Relaxed structures from a DFT study of Co at the Σ7 (21-30)[0001] symmetric tilt grain boundary in hcp Ru

They can include metastable forms and reference structures, such as a clean host or a free molecule. Learned potentials proposed many of the starting structures, and made any amorphous part.

A periodic cell (CoRu107, net moment 2 μB), relaxed in r2SCAN with the first 16 atoms held:
108
Lattice="4.2623 7.1544 0 -4.2623 7.1544 0 0 0 24.4834" pbc="T T T"
Ru 1.066 2.713 0.559
Ru -1.065 4.311 0.594
Ru 1.066 9.867 0.559
Ru -1.065 11.465 0.594
Ru -3.196 7.284 0.99
Ru 1.066 7.285 0.99
Ru -1.065 8.839 1.774
Ru 3.197 8.84 1.774
Ru 1.066 2.329 22.514
Ru 1.066 9.484 22.514
Ru -1.065 6.449 23.426
Ru 3.197 6.448 23.426
Ru 1.066 4.989 23.677
Ru 1.066 12.144 23.677
Ru -1.065 8.812 23.876
Ru 3.197 8.812 23.876
Ru 1.066 4.809 2.077
Ru 1.066 11.963 2.076
Ru -1.065 6.298 2.35
Ru 3.196 6.298 2.35
Ru 1.066 2.226 3.136
Ru 1.066 9.38 3.136
Ru -1.066 3.776 3.309
Ru -1.065 10.93 3.309
Ru -3.196 6.837 3.846
Ru 1.066 6.837 3.848
Ru -1.065 8.352 4.297
Ru 3.197 8.353 4.297
Ru 1.066 4.279 4.788
Ru 1.066 11.435 4.786
Ru -1.063 5.823 5.049
Ru 3.195 5.823 5.049
Ru -3.196 8.866 5.754
Ru 1.066 8.862 5.757
Ru -1.064 3.245 6.004
Ru -1.066 10.399 6.003
Ru -3.197 6.326 6.528
Ru 1.065 6.329 6.544
Ru -1.065 7.848 6.941
Ru 3.197 7.848 6.941
Ru 1.066 3.77 7.468
Ru 1.065 10.929 7.462
Ru -1.061 5.305 7.687
Ru -1.07 12.46 7.687
Ru -3.197 8.377 8.426
Ru 1.065 8.367 8.426
Ru -1.069 2.749 8.687
Ru -1.062 9.903 8.687
Ru -3.196 5.823 9.11
Ru 1.066 5.819 9.168
Ru -1.058 7.334 9.595
Ru 3.189 7.334 9.595
Ru 1.066 3.217 10.166
Ru 1.066 10.365 10.18
Ru -1.074 4.801 10.292
Ru -1.057 11.955 10.292
Ru -3.197 7.878 11.223
Ru 1.067 7.822 11.259
Ru -1.075 2.158 11.459
Ru -1.056 9.312 11.459
Co 1.066 5.365 11.593
Ru -3.197 5.498 11.622
Ru 1.066 2.892 12.827
Ru -1.07 4.47 12.778
Ru 1.066 10.047 12.847
Ru -1.061 11.624 12.779
Ru -1.077 7.068 13.183
Ru 3.207 7.068 13.184
Ru 1.066 5.513 13.93
Ru -3.196 5.502 14.008
Ru -1.064 2.37 14.3
Ru -1.066 9.524 14.3
Ru 1.065 8.028 14.542
Ru -3.197 8.037 14.555
Ru -1.063 4.949 15.348
Ru -1.068 12.103 15.348
Ru 1.066 3.412 15.519
Ru 1.066 10.558 15.535
Ru -1.065 7.487 16.051
Ru 3.197 7.487 16.051
Ru -3.196 5.967 16.516
Ru 1.066 5.963 16.486
Ru -1.063 2.887 17.002
Ru -1.067 10.041 17.002
Ru -3.196 8.498 17.257
Ru 1.066 8.494 17.259
Ru -1.062 5.45 17.964
Ru 3.193 5.449 17.964
Ru 1.066 3.915 18.217
Ru 1.066 11.07 18.219
Ru -1.065 7.983 18.742
Ru 3.196 7.983 18.742
Ru 1.066 6.458 19.149
Ru -3.196 6.458 19.154
Ru -1.065 3.381 19.675
Ru -1.066 10.535 19.675
Ru 1.066 1.851 19.899
Ru 1.066 9.003 19.9
Ru -1.065 5.923 20.631
Ru 3.197 5.923 20.631
Ru 1.066 4.393 20.909
Ru 1.066 11.548 20.91
Ru -1.065 8.485 21.338
Ru 3.198 8.485 21.338
Ru -3.196 6.964 21.788
Ru 1.066 6.964 21.787
Ru -1.065 3.906 22.397
Ru -1.065 11.06 22.397

A periodic cell (CoRu107, net moment 2 μB), relaxed in r2SCAN with the first 16 atoms held:
108
Lattice="4.2623 7.1544 0 -4.2623 7.1544 0 0 0 24.4834" pbc="T T T"
Ru 1.066 2.713 0.559
Ru -1.065 4.311 0.594
Ru 1.066 9.867 0.559
Ru -1.065 11.465 0.594
Ru -3.196 7.284 0.99
Ru 1.066 7.285 0.99
Ru -1.065 8.839 1.774
Ru 3.197 8.84 1.774
Ru 1.066 2.329 22.514
Ru 1.066 9.484 22.514
Ru -1.065 6.449 23.426
Ru 3.197 6.448 23.426
Ru 1.066 4.989 23.677
Ru 1.066 12.144 23.677
Ru -1.065 8.812 23.876
Ru 3.197 8.812 23.876
Ru 1.066 4.815 2.075
Ru 1.066 11.969 2.074
Ru -1.065 6.303 2.346
Ru 3.197 6.303 2.347
Ru 1.066 2.239 3.136
Ru 1.066 9.393 3.135
Ru -1.065 3.786 3.309
Ru -1.065 10.94 3.309
Ru -3.196 6.85 3.842
Ru 1.067 6.85 3.844
Ru -1.065 8.37 4.298
Ru 3.198 8.37 4.297
Ru 1.066 4.298 4.786
Ru 1.066 11.453 4.785
Ru -1.064 5.841 5.047
Ru 3.197 5.841 5.047
Ru -3.196 8.888 5.754
Ru 1.066 8.886 5.753
Ru -1.064 3.268 6.002
Ru -1.065 10.422 6.002
Ru -3.196 6.353 6.531
Ru 1.066 6.354 6.536
Ru -1.064 7.877 6.941
Ru 3.198 7.877 6.94
Ru 1.066 3.801 7.461
Ru 1.066 10.956 7.458
Ru -1.061 5.331 7.692
Ru -1.068 12.485 7.692
Ru -3.196 8.411 8.421
Ru 1.066 8.406 8.418
Ru -1.063 2.785 8.69
Ru -1.066 9.939 8.69
Ru -3.195 5.848 9.121
Ru 1.067 5.846 9.153
Ru -1.066 7.369 9.583
Ru 3.199 7.369 9.583
Ru 1.067 3.284 10.18
Ru 1.067 10.434 10.165
Ru -1.063 4.842 10.299
Ru -1.066 11.996 10.298
Ru -3.195 7.906 11.218
Ru 1.067 7.878 11.204
Ru -1.065 2.2 11.442
Ru -1.065 9.355 11.441
Ru -3.196 5.515 11.639
Ru 1.067 5.515 11.712
Ru 1.067 2.892 12.848
Ru -1.07 4.463 12.831
Ru 1.067 10.034 12.829
Ru -1.059 11.616 12.831
Ru -1.096 7.046 13.185
Ru 3.225 7.045 13.185
Ru -3.196 5.479 14.016
Co 1.066 5.446 14.051
Ru -1.072 2.336 14.296
Ru -1.057 9.49 14.296
Ru 1.066 7.979 14.536
Ru -3.197 8.024 14.551
Ru -1.06 4.917 15.353
Ru -1.07 12.072 15.352
Ru 1.066 3.353 15.535
Ru 1.066 10.509 15.536
Ru -1.059 7.457 16.046
Ru 3.192 7.457 16.046
Ru -3.196 5.946 16.524
Ru 1.067 5.939 16.495
Ru -1.065 2.862 17.008
Ru -1.065 10.017 17.008
Ru -3.196 8.48 17.249
Ru 1.067 8.467 17.253
Ru -1.063 5.43 17.972
Ru 3.196 5.43 17.972
Ru 1.067 3.895 18.215
Ru 1.067 11.05 18.216
Ru -1.067 7.962 18.744
Ru 3.198 7.962 18.744
Ru 1.066 6.438 19.146
Ru -3.196 6.437 19.158
Ru -1.065 3.364 19.676
Ru -1.065 10.518 19.676
Ru 1.066 1.833 19.903
Ru 1.066 8.985 19.901
Ru -1.064 5.911 20.631
Ru 3.196 5.911 20.631
Ru 1.066 4.382 20.909
Ru 1.066 11.537 20.91
Ru -1.064 8.474 21.34
Ru 3.197 8.474 21.34
Ru -3.196 6.957 21.787
Ru 1.066 6.957 21.785
Ru -1.065 3.903 22.399
Ru -1.065 11.057 22.399

A periodic cell (CoRu107, net moment 1.7 μB), relaxed in r2SCAN with the first 16 atoms held:
108
Lattice="4.2623 7.1544 0 -4.2623 7.1544 0 0 0 24.4834" pbc="T T T"
Ru 1.066 2.713 0.559
Ru -1.065 4.311 0.594
Ru 1.066 9.867 0.559
Ru -1.065 11.465 0.594
Ru -3.196 7.284 0.99
Ru 1.066 7.285 0.99
Ru -1.065 8.839 1.774
Ru 3.197 8.84 1.774
Ru 1.066 2.329 22.514
Ru 1.066 9.484 22.514
Ru -1.065 6.449 23.426
Ru 3.197 6.448 23.426
Ru 1.066 4.989 23.677
Ru 1.066 12.144 23.677
Ru -1.065 8.812 23.876
Ru 3.197 8.812 23.876
Ru 1.066 4.812 2.075
Ru 1.066 11.966 2.075
Ru -1.065 6.301 2.347
Ru 3.197 6.301 2.347
Ru 1.066 2.234 3.134
Ru 1.066 9.389 3.134
Ru -1.065 3.782 3.309
Ru -1.065 10.936 3.31
Ru -3.196 6.846 3.842
Ru 1.067 6.846 3.842
Ru -1.065 8.364 4.295
Ru 3.198 8.364 4.296
Ru 1.066 4.292 4.785
Ru 1.066 11.446 4.785
Ru -1.065 5.836 5.045
Ru 3.198 5.834 5.046
Ru -3.196 8.878 5.751
Ru 1.066 8.879 5.752
Ru -1.065 3.259 6.002
Ru -1.065 10.415 6.002
Ru -3.199 6.343 6.531
Ru 1.068 6.343 6.531
Ru -1.065 7.868 6.937
Ru 3.197 7.868 6.94
Ru 1.066 3.792 7.459
Ru 1.066 10.946 7.459
Ru -1.065 5.322 7.684
Ru -1.065 12.472 7.7
Ru -3.198 8.399 8.414
Ru 1.068 8.399 8.414
Ru -1.065 2.773 8.691
Ru -1.065 9.93 8.696
Ru -3.199 5.843 9.123
Ru 1.071 5.842 9.123
Ru -1.065 7.362 9.576
Ru 3.197 7.36 9.586
Ru 1.06 3.255 10.176
Ru 1.072 10.409 10.176
Ru -1.065 4.844 10.286
Ru -1.065 11.964 10.33
Ru -3.191 7.876 11.215
Ru 1.062 7.876 11.216
Ru -1.065 9.343 11.432
Ru -1.065 2.174 11.458
Ru -3.211 5.488 11.643
Ru 1.081 5.487 11.643
Ru 1.077 2.892 12.837
Ru -1.065 4.455 12.8
Ru 1.057 10.046 12.837
Co -1.065 11.603 12.814
Ru 3.197 7.031 13.203
Ru -1.066 7.052 13.206
Ru -3.185 5.472 14.004
Ru 1.054 5.472 14.004
Ru -1.065 2.329 14.284
Ru -1.065 9.516 14.311
Ru -3.192 8.017 14.549
Ru 1.061 8.017 14.549
Ru -1.065 12.074 15.327
Ru -1.065 4.936 15.365
Ru 1.06 3.378 15.529
Ru 1.072 10.533 15.529
Ru -1.065 7.481 16.046
Ru 3.197 7.471 16.041
Ru -3.198 5.955 16.515
Ru 1.069 5.955 16.515
Ru -1.065 2.87 17.005
Ru -1.065 10.027 17
Ru -3.199 8.481 17.263
Ru 1.07 8.481 17.263
Ru -1.065 5.437 17.973
Ru 3.197 5.434 17.958
Ru 1.067 3.903 18.219
Ru 1.066 11.057 18.219
Ru -1.066 7.97 18.746
Ru 3.197 7.969 18.747
Ru -3.198 6.446 19.154
Ru 1.068 6.446 19.154
Ru -1.065 3.371 19.676
Ru -1.065 10.527 19.677
Ru 1.067 1.839 19.902
Ru 1.066 8.994 19.902
Ru -1.065 5.918 20.633
Ru 3.197 5.916 20.632
Ru 1.066 4.388 20.91
Ru 1.066 11.542 20.91
Ru -1.064 8.48 21.34
Ru 3.198 8.479 21.34
Ru -3.197 6.96 21.788
Ru 1.067 6.96 21.789
Ru -1.065 3.904 22.398
Ru -1.065 11.058 22.397

A periodic cell (CoRu107, net moment 1.2 μB), relaxed in r2SCAN with the first 16 atoms held:
108
Lattice="4.2623 7.1544 0 -4.2623 7.1544 0 0 0 24.4834" pbc="T T T"
Ru 1.066 2.713 0.559
Ru -1.065 4.311 0.594
Ru 1.066 9.867 0.559
Ru -1.065 11.465 0.594
Ru -3.196 7.284 0.99
Ru 1.066 7.285 0.99
Ru -1.065 8.839 1.774
Ru 3.197 8.84 1.774
Ru 1.066 2.329 22.514
Ru 1.066 9.484 22.514
Ru -1.065 6.449 23.426
Ru 3.197 6.448 23.426
Ru 1.066 4.989 23.677
Ru 1.066 12.144 23.677
Ru -1.065 8.812 23.876
Ru 3.197 8.812 23.876
Ru 1.066 4.811 2.074
Ru 1.067 11.965 2.074
Ru -1.065 6.3 2.347
Ru 3.197 6.299 2.347
Ru 1.066 2.227 3.132
Ru 1.066 9.382 3.133
Ru -1.065 3.777 3.308
Ru -1.065 10.933 3.307
Ru -3.197 6.838 3.844
Ru 1.067 6.838 3.844
Ru -1.064 8.355 4.293
Ru 3.198 8.353 4.293
Ru 1.067 4.284 4.783
Ru 1.066 11.439 4.783
Ru -1.064 5.826 5.041
Ru 3.198 5.824 5.052
Ru -3.198 8.87 5.747
Ru 1.069 8.87 5.747
Ru -1.065 3.251 5.998
Ru -1.065 10.407 6
Ru -3.198 6.336 6.527
Ru 1.067 6.336 6.527
Ru -1.065 7.868 6.942
Ru 3.198 7.858 6.941
Ru 1.063 3.779 7.456
Ru 1.069 10.934 7.456
Ru -1.065 5.315 7.676
Ru -1.065 12.459 7.702
Ru -3.197 8.381 8.412
Ru 1.067 8.382 8.412
Ru -1.065 2.736 8.694
Ru -1.065 9.909 8.678
Ru -3.193 5.817 9.115
Ru 1.066 5.817 9.115
Ru -1.065 7.343 9.568
Ru 3.197 7.333 9.587
Ru 1.083 3.271 10.162
Ru 1.051 10.426 10.162
Ru -1.065 4.809 10.267
Co -1.065 11.958 10.251
Ru -3.195 7.888 11.2
Ru 1.065 7.888 11.199
Ru -1.065 2.195 11.431
Ru -1.065 9.33 11.434
Ru -3.217 5.501 11.609
Ru 1.086 5.501 11.609
Ru -1.065 11.626 12.744
Ru 1.062 2.873 12.829
Ru -1.065 4.478 12.79
Ru 1.071 10.027 12.829
Ru 3.197 7.05 13.213
Ru -1.066 7.058 13.191
Ru -3.203 5.491 13.997
Ru 1.074 5.491 13.997
Ru -1.065 2.366 14.299
Ru -1.065 9.524 14.294
Ru -3.197 8.03 14.564
Ru 1.066 8.03 14.564
Ru -1.065 12.089 15.347
Ru -1.065 4.94 15.357
Ru 1.067 3.393 15.531
Ru 1.065 10.548 15.53
Ru -1.065 7.481 16.058
Ru 3.198 7.482 16.06
Ru -3.197 5.961 16.514
Ru 1.068 5.961 16.514
Ru -1.065 2.879 17.004
Ru -1.065 10.033 17.004
Ru -3.196 8.489 17.264
Ru 1.067 8.489 17.264
Ru -1.065 5.445 17.971
Ru 3.198 5.443 17.97
Ru 1.067 3.909 18.222
Ru 1.066 11.064 18.222
Ru -1.065 7.978 18.746
Ru 3.197 7.978 18.748
Ru -3.196 6.452 19.156
Ru 1.067 6.452 19.156
Ru -1.065 3.376 19.679
Ru -1.065 10.53 19.678
Ru 1.066 1.845 19.904
Ru 1.066 9 19.904
Ru -1.065 5.92 20.634
Ru 3.197 5.919 20.634
Ru 1.066 4.39 20.912
Ru 1.066 11.544 20.911
Ru -1.065 8.481 21.341
Ru 3.198 8.481 21.341
Ru -3.196 6.962 21.791
Ru 1.066 6.962 21.791
Ru -1.065 3.905 22.398
Ru -1.065 11.059 22.398

A periodic cell (CoRu107, net moment 1.2 μB), relaxed in r2SCAN with the first 16 atoms held:
108
Lattice="4.2623 7.1544 0 -4.2623 7.1544 0 0 0 24.4834" pbc="T T T"
Ru 1.066 2.713 0.559
Ru -1.065 4.311 0.594
Ru 1.066 9.867 0.559
Ru -1.065 11.465 0.594
Ru -3.196 7.284 0.99
Ru 1.066 7.285 0.99
Ru -1.065 8.839 1.774
Ru 3.197 8.84 1.774
Ru 1.066 2.329 22.514
Ru 1.066 9.484 22.514
Ru -1.065 6.449 23.426
Ru 3.197 6.448 23.426
Ru 1.066 4.989 23.677
Ru 1.066 12.144 23.677
Ru -1.065 8.812 23.876
Ru 3.197 8.812 23.876
Ru 1.066 4.814 2.072
Ru 1.066 11.969 2.072
Ru -1.065 6.302 2.344
Ru 3.197 6.302 2.343
Ru 1.066 2.237 3.133
Ru 1.066 9.391 3.133
Ru -1.065 3.785 3.307
Ru -1.065 10.939 3.306
Ru -3.196 6.848 3.838
Ru 1.066 6.848 3.838
Ru -1.065 8.366 4.293
Ru 3.198 8.367 4.293
Ru 1.066 4.295 4.782
Ru 1.066 11.45 4.782
Ru -1.065 5.838 5.042
Ru 3.197 5.838 5.042
Ru -3.196 8.883 5.748
Ru 1.066 8.883 5.748
Ru -1.065 3.264 5.997
Ru -1.065 10.418 5.997
Ru -3.197 6.35 6.527
Ru 1.066 6.349 6.527
Ru -1.065 7.874 6.933
Ru 3.197 7.873 6.935
Ru 1.066 3.796 7.454
Ru 1.066 10.95 7.454
Ru -1.065 5.327 7.683
Ru -1.065 12.48 7.683
Ru -3.197 8.405 8.411
Ru 1.066 8.405 8.411
Ru -1.065 2.78 8.687
Ru -1.065 9.934 8.687
Ru -3.198 5.843 9.121
Ru 1.069 5.843 9.121
Ru -1.065 7.362 9.565
Ru 3.197 7.361 9.573
Ru 1.065 3.269 10.171
Ru 1.068 10.423 10.171
Ru -1.065 4.838 10.289
Ru -1.065 11.981 10.295
Ru -3.19 7.884 11.195
Ru 1.06 7.884 11.196
Ru -1.065 2.183 11.45
Ru -1.065 9.356 11.44
Ru -3.203 5.513 11.653
Ru 1.071 5.513 11.652
Ru 1.067 2.87 12.844
Ru -1.065 4.465 12.816
Ru 1.066 10.024 12.844
Ru -1.065 11.63 12.849
Ru -1.066 7.048 13.238
Ru 3.197 7.054 13.196
Ru -3.22 5.488 14.041
Ru 1.091 5.488 14.041
Ru -1.065 2.355 14.313
Ru -1.065 9.512 14.319
Ru -3.192 8.025 14.572
Ru 1.061 8.025 14.572
Ru -1.065 4.924 15.374
Co -1.065 12.074 15.393
Ru 1.074 3.393 15.542
Ru 1.058 10.547 15.542
Ru 3.197 7.447 16.043
Ru -1.065 7.466 16.074
Ru -3.196 5.939 16.524
Ru 1.066 5.939 16.524
Ru -1.065 2.848 17
Ru -1.065 10.021 17.008
Ru -3.2 8.473 17.269
Ru 1.07 8.473 17.269
Ru -1.065 5.437 17.979
Ru 3.197 5.428 17.962
Ru 1.063 3.898 18.225
Ru 1.07 11.053 18.225
Ru -1.065 7.978 18.744
Ru 3.197 7.964 18.748
Ru -3.196 6.446 19.16
Ru 1.066 6.446 19.16
Ru -1.065 3.367 19.68
Ru -1.065 10.523 19.68
Ru 1.065 1.837 19.908
Ru 1.068 8.991 19.908
Ru -1.065 5.912 20.638
Ru 3.197 5.91 20.623
Ru 1.065 4.384 20.913
Ru 1.067 11.539 20.913
Ru -1.065 8.473 21.343
Ru 3.198 8.472 21.343
Ru -3.197 6.956 21.791
Ru 1.067 6.956 21.791
Ru -1.065 3.902 22.399
Ru -1.065 11.058 22.398

A periodic cell (CoRu107, net moment 1.5 μB), relaxed in r2SCAN with the first 16 atoms held:
108
Lattice="4.2623 7.1544 0 -4.2623 7.1544 0 0 0 24.4834" pbc="T T T"
Ru 1.066 2.713 0.559
Ru -1.065 4.311 0.594
Ru 1.066 9.867 0.559
Ru -1.065 11.465 0.594
Ru -3.196 7.284 0.99
Ru 1.066 7.285 0.99
Ru -1.065 8.839 1.774
Ru 3.197 8.84 1.774
Ru 1.066 2.329 22.514
Ru 1.066 9.484 22.514
Ru -1.065 6.449 23.426
Ru 3.197 6.448 23.426
Ru 1.066 4.989 23.677
Ru 1.066 12.144 23.677
Ru -1.065 8.812 23.876
Ru 3.197 8.812 23.876
Ru 1.066 4.81 2.075
Ru 1.066 11.967 2.071
Ru -1.064 6.3 2.347
Ru 3.195 6.3 2.347
Ru 1.066 2.23 3.132
Ru 1.066 9.381 3.131
Ru -1.066 3.779 3.305
Ru -1.064 10.933 3.305
Ru -3.196 6.839 3.84
Ru 1.066 6.839 3.853
Ru -1.067 8.358 4.292
Ru 3.2 8.358 4.292
Ru 1.066 4.287 4.782
Ru 1.066 11.442 4.781
Ru -1.064 5.829 5.041
Ru 3.197 5.829 5.041
Ru 1.066 8.872 5.749
Ru -3.196 8.881 5.755
Ru -1.064 3.254 5.992
Ru -1.066 10.409 5.992
Ru -3.196 6.335 6.519
Ru 1.066 6.337 6.535
Ru -1.065 7.857 6.931
Ru 3.198 7.857 6.931
Ru 1.066 10.927 7.449
Ru 1.066 3.775 7.458
Ru -1.059 5.316 7.686
Ru -1.071 12.47 7.686
Ru -3.196 8.392 8.414
Ru 1.066 8.376 8.413
Ru -1.069 2.764 8.677
Ru -1.061 9.919 8.677
Ru -3.196 5.833 9.101
Co 1.067 5.843 9.076
Ru -1.06 7.333 9.552
Ru 3.192 7.334 9.552
Ru 1.066 3.261 10.15
Ru 1.066 10.414 10.161
Ru -1.065 4.829 10.252
Ru -1.066 11.983 10.252
Ru -3.196 7.883 11.179
Ru 1.066 7.883 11.179
Ru -1.062 2.178 11.433
Ru -1.068 9.332 11.433
Ru -3.197 5.507 11.623
Ru 1.066 5.541 11.575
Ru 1.067 2.867 12.834
Ru -1.06 4.465 12.784
Ru 1.066 10.017 12.829
Ru -1.07 11.619 12.784
Ru -1.08 7.046 13.212
Ru 3.211 7.045 13.214
Ru -3.196 5.483 14.005
Ru 1.066 5.483 13.98
Ru -1.065 2.36 14.303
Ru -1.064 9.514 14.303
Ru -3.196 8.028 14.571
Ru 1.066 8.021 14.569
Ru -1.062 4.934 15.356
Ru -1.068 12.089 15.356
Ru 1.066 3.389 15.533
Ru 1.066 10.542 15.536
Ru -1.065 7.477 16.063
Ru 3.198 7.477 16.062
Ru -3.196 5.958 16.519
Ru 1.067 5.959 16.513
Ru -1.064 2.876 17.009
Ru -1.065 10.03 17.009
Ru -3.196 8.487 17.267
Ru 1.066 8.486 17.266
Ru -1.064 5.442 17.972
Ru 3.197 5.442 17.972
Ru 1.066 3.908 18.223
Ru 1.067 11.062 18.224
Ru -1.065 7.975 18.75
Ru 3.197 7.975 18.75
Ru -3.196 6.451 19.158
Ru 1.066 6.45 19.158
Ru -1.065 3.375 19.68
Ru -1.065 10.529 19.68
Ru 1.066 1.845 19.906
Ru 1.066 8.998 19.905
Ru -1.065 5.918 20.636
Ru 3.197 5.918 20.636
Ru 1.066 4.389 20.913
Ru 1.066 11.543 20.913
Ru -1.065 8.48 21.342
Ru 3.198 8.48 21.342
Ru -3.196 6.961 21.792
Ru 1.066 6.961 21.792
Ru -1.065 3.904 22.4
Ru -1.065 11.059 22.4

A periodic cell (CoRu107, net moment 2.1 μB), relaxed in r2SCAN with the first 16 atoms held:
108
Lattice="4.2623 7.1544 0 -4.2623 7.1544 0 0 0 24.4834" pbc="T T T"
Ru 1.066 2.713 0.559
Ru -1.065 4.311 0.594
Ru 1.066 9.867 0.559
Ru -1.065 11.465 0.594
Ru -3.196 7.284 0.99
Ru 1.066 7.285 0.99
Ru -1.065 8.839 1.774
Ru 3.197 8.84 1.774
Ru 1.066 2.329 22.514
Ru 1.066 9.484 22.514
Ru -1.065 6.449 23.426
Ru 3.197 6.448 23.426
Ru 1.066 4.989 23.677
Ru 1.066 12.144 23.677
Ru -1.065 8.812 23.876
Ru 3.197 8.812 23.876
Ru 1.066 4.814 2.068
Ru 1.066 11.969 2.068
Ru -1.065 6.301 2.338
Ru 3.197 6.301 2.339
Ru 1.066 2.236 3.129
Ru 1.066 9.39 3.128
Ru -1.065 3.785 3.301
Ru -1.065 10.939 3.301
Ru -3.196 6.848 3.831
Ru 1.066 6.848 3.831
Ru -1.065 8.365 4.287
Ru 3.198 8.365 4.286
Ru 1.067 4.295 4.774
Ru 1.066 11.45 4.774
Ru -1.065 5.837 5.032
Ru 3.198 5.838 5.033
Ru -3.196 8.882 5.738
Ru 1.066 8.882 5.738
Ru -1.065 3.262 5.984
Ru -1.065 10.416 5.986
Ru -3.196 6.348 6.516
Ru 1.065 6.348 6.516
Ru -1.065 7.872 6.924
Ru 3.197 7.871 6.921
Ru 1.066 3.793 7.442
Ru 1.065 10.947 7.442
Ru -1.065 5.325 7.669
Ru -1.065 12.478 7.669
Ru -3.195 8.402 8.401
Ru 1.065 8.403 8.4
Ru -1.065 2.775 8.672
Ru -1.065 9.933 8.676
Ru -3.197 5.839 9.103
Ru 1.068 5.839 9.103
Ru 3.197 7.36 9.547
Ru -1.065 7.356 9.553
Ru 1.072 3.268 10.15
Ru 1.061 10.422 10.15
Ru -1.065 4.821 10.273
Ru -1.066 11.99 10.284
Ru -3.19 7.865 11.176
Ru 1.061 7.866 11.177
Ru -1.065 2.201 11.396
Ru -1.065 9.353 11.435
Ru -3.193 5.516 11.631
Ru 1.061 5.516 11.631
Ru 1.055 2.852 12.831
Ru -1.065 4.444 12.802
Ru 1.077 10.007 12.831
Ru -1.065 11.641 12.814
Ru -1.065 7.033 13.231
Co 3.196 7.041 13.263
Ru -3.187 5.496 14.02
Ru 1.057 5.496 14.02
Ru -1.065 2.315 14.303
Ru -1.065 9.517 14.302
Ru -3.178 7.998 14.582
Ru 1.047 7.998 14.583
Ru -1.065 4.918 15.368
Ru -1.065 12.081 15.381
Ru 1.063 3.377 15.542
Ru 1.068 10.532 15.542
Ru -1.065 7.468 16.078
Ru 3.197 7.455 16.111
Ru -3.191 5.949 16.537
Ru 1.06 5.948 16.537
Ru -1.065 2.864 17.017
Ru -1.065 10.028 17.01
Ru -3.192 8.484 17.274
Ru 1.063 8.484 17.275
Ru -1.065 5.434 17.986
Ru 3.197 5.433 17.991
Ru 1.065 3.898 18.232
Ru 1.067 11.053 18.232
Ru 3.197 7.968 18.75
Ru -1.066 7.97 18.759
Ru -3.194 6.445 19.169
Ru 1.064 6.445 19.169
Ru -1.065 3.369 19.689
Ru -1.066 10.522 19.689
Ru 1.065 1.836 19.912
Ru 1.067 8.991 19.912
Ru -1.065 5.915 20.644
Ru 3.197 5.915 20.646
Ru 1.066 4.386 20.918
Ru 1.066 11.541 20.918
Ru -1.065 8.476 21.348
Ru 3.197 8.474 21.349
Ru -3.196 6.96 21.798
Ru 1.066 6.96 21.798
Ru -1.065 3.903 22.401
Ru -1.065 11.057 22.401

A slab (CoRu107, net moment 8.7 μB), relaxed in r2SCAN with the first 16 atoms held:
108
Lattice="4.2623 7.1544 0 -4.2623 7.1544 0 0 0 36.46" pbc="T T F"
Ru 1.067 2.347 16.278
Ru 1.067 9.502 16.278
Ru -1.064 6.462 17.182
Ru 3.198 6.462 17.182
Ru 1.067 4.999 17.436
Ru 1.067 12.153 17.436
Ru -1.064 8.826 17.639
Ru 3.198 8.826 17.639
Ru 1.067 2.718 18.807
Ru -1.064 4.32 18.838
Ru 1.067 9.873 18.807
Ru -1.064 11.473 18.838
Ru -3.195 7.293 19.244
Ru 1.067 7.293 19.244
Ru -1.064 8.841 20.022
Ru 3.198 8.842 20.022
Ru -1.064 4.442 6.503
Ru -1.064 11.597 6.503
Ru 1.067 2.882 6.756
Ru 1.067 10.037 6.756
Ru -1.064 6.93 7.322
Ru 3.198 6.93 7.322
Ru -3.195 5.443 7.58
Ru 1.067 5.443 7.581
Ru -1.064 2.341 8.142
Ru -1.064 9.495 8.142
Ru -3.195 8.003 8.432
Ru 1.067 8.003 8.432
Ru -1.064 4.934 9.027
Ru -1.064 12.088 9.027
Ru 1.067 3.41 9.303
Ru 1.067 10.564 9.303
Ru -1.064 7.469 9.898
Ru 3.198 7.469 9.898
Ru -3.195 5.951 10.221
Ru 1.067 5.951 10.221
Ru -1.064 2.875 10.798
Ru -1.064 10.03 10.798
Ru -3.195 8.494 11.066
Ru 1.067 8.494 11.066
Ru -1.064 5.438 11.723
Ru 3.198 5.438 11.723
Ru 1.067 3.908 11.99
Ru 1.067 11.062 11.99
Ru -1.064 7.978 12.537
Ru 3.198 7.978 12.537
Ru -3.195 6.455 12.91
Ru 1.067 6.455 12.91
Ru -1.064 3.386 13.449
Ru -1.064 10.541 13.449
Ru 1.067 1.853 13.683
Ru 1.067 9.008 13.683
Ru -1.064 5.928 14.39
Ru 3.198 5.928 14.39
Ru 1.067 4.403 14.683
Ru 1.067 11.557 14.683
Ru -1.064 8.488 15.116
Ru 3.198 8.488 15.116
Ru -3.195 6.971 15.552
Ru 1.067 6.971 15.552
Ru -1.064 3.915 16.167
Ru -1.064 11.07 16.167
Ru 1.067 4.815 20.319
Ru 1.067 11.97 20.316
Ru -1.064 6.303 20.598
Ru 3.198 6.303 20.598
Ru 1.067 2.237 21.374
Ru 1.067 9.392 21.374
Ru -1.065 3.786 21.545
Ru -1.064 10.94 21.545
Ru -3.195 6.847 22.091
Ru 1.067 6.847 22.09
Ru -1.063 8.363 22.531
Ru 3.197 8.363 22.531
Ru 1.067 4.297 23.024
Ru 1.067 11.45 23.025
Ru -1.061 5.835 23.305
Ru 3.195 5.835 23.305
Ru -3.195 8.881 23.975
Ru 1.067 8.88 23.976
Ru -1.064 3.267 24.223
Ru -1.065 10.421 24.223
Ru -3.195 6.339 24.782
Ru 1.067 6.332 24.8
Ru -1.065 7.859 25.147
Ru 3.199 7.859 25.148
Ru 1.067 3.785 25.699
Ru 1.067 10.944 25.688
Ru -1.065 5.313 25.967
Ru -1.063 12.467 25.967
Ru -3.195 8.407 26.612
Ru 1.067 8.395 26.628
Ru -1.064 2.777 26.906
Ru -1.065 9.932 26.906
Ru -3.195 5.838 27.439
Ru 1.067 5.854 27.434
Ru -1.069 7.341 27.787
Ru 3.203 7.341 27.786
Ru 1.067 3.288 28.354
Ru 1.067 10.429 28.355
Ru -1.089 4.794 28.624
Ru -1.04 11.948 28.625
Ru -3.196 7.734 29.208
Ru 1.067 7.851 29.181
Ru -1.038 2.238 29.436
Ru -1.091 9.392 29.436
Co 1.068 5.401 29.897
Ru -3.194 5.482 29.959
